Relaxed crystal structures

CdTiGeO5 (C2/c), relaxed in r2SCAN:
{"group": "C2/c", "cell": {"a": 6.611, "b": 8.825, "c": 7.161, "beta": 113.84}, "sites": [["Cd", "4e", 0, 0.1737, 0.25], ["Ti", "4b", 0.5, 0, 0.5], ["Ge", "4e", 0, 0.1805, 0.75], ["O", "4e", 0.5, 0.0707, 0.75], ["O", "8f", 0.1884, 0.0557, 0.9228], ["O", "8f", 0.3888, 0.2074, 0.3872]]}

CdTiTeO6 (P312), relaxed in r2SCAN:
{"group": "P312", "cell": {"a": 5.161, "c": 4.807}, "sites": [["Cd", "1a", 0, 0, 0], ["Ti", "1d", "1/3", "2/3", 0.5], ["Te", "1f", "2/3", "1/3", 0.5], ["O", "6l", 0.3726, 0.0057, 0.2803]]}

CdTi2SnO6 (R-3), relaxed in r2SCAN:
{"group": "R-3", "cell": {"a": 5.169, "c": 36.705}, "sites": [["Cd", "6c", 0, 0, 0.3202], ["Sn", "6c", 0, 0, 0.2059], ["Ti", "6c", 0, 0, 0.0629], ["Ti", "6c", 0, 0, 0.4066], ["O", "18f", 0.6581, 0.7194, 0.0375], ["O", "18f", 0.6684, 0.9865, 0.0963]]}

PbCdTi2O6 (R-3), relaxed in r2SCAN:
{"group": "R-3", "cell": {"a": 5.208, "c": 36.077}, "sites": [["Cd", "6c", 0, 0, 0.3203], ["Pb", "6c", 0, 0, 0.2024], ["Ti", "6c", 0, 0, 0.0637], ["Ti", "6c", 0, 0, 0.4076], ["O", "18f", 0.6583, 0.7166, 0.0382], ["O", "18f", 0.6703, 0.97, 0.0985]]}

CdTiTeO6 (P6322), relaxed in r2SCAN:
{"group": "P6_322", "cell": {"a": 5.129, "c": 9.923}, "sites": [["Cd", "2a", 0, 0, 0], ["Ti", "2c", "1/3", "2/3", 0.25], ["Te", "2d", "2/3", "1/3", 0.25], ["O", "12i", 0.3703, 0.0058, 0.1432]]}

CdTi(BO3)2 (R-3c), relaxed in r2SCAN:
{"group": "R-3c", "cell": {"a": 4.766, "c": 31.117}, "sites": [["Cd", "6a", 0, 0, 0.25], ["Ti", "6b", 0, 0, 0], ["B", "12c", 0, 0, 0.3697], ["O", "36f", 0.066, 0.7048, 0.037]]}

CdTi(BO3)2 (P63/m), relaxed in r2SCAN:
{"group": "P6_3/m", "cell": {"a": 4.76, "c": 10.457}, "sites": [["Cd", "2d", "2/3", "1/3", 0.25], ["Ti", "2b", 0, 0, 0], ["B", "4f", "1/3", "2/3", 0.1061], ["O", "12i", 0.0647, 0.7029, 0.1097]]}

PbCdTi2O6 (P-3), relaxed in r2SCAN:
{"group": "P-3", "cell": {"a": 5.206, "c": 12.098}, "sites": [["Cd", "2d", "2/3", "1/3", 0.0389], ["Pb", "2d", "2/3", "1/3", 0.3908], ["Ti", "2c", 0, 0, 0.19], ["Ti", "2d", "1/3", "2/3", 0.2215], ["O", "6g", 0.6584, 0.7167, 0.1138], ["O", "6g", 0.6701, 0.9706, 0.2936]]}
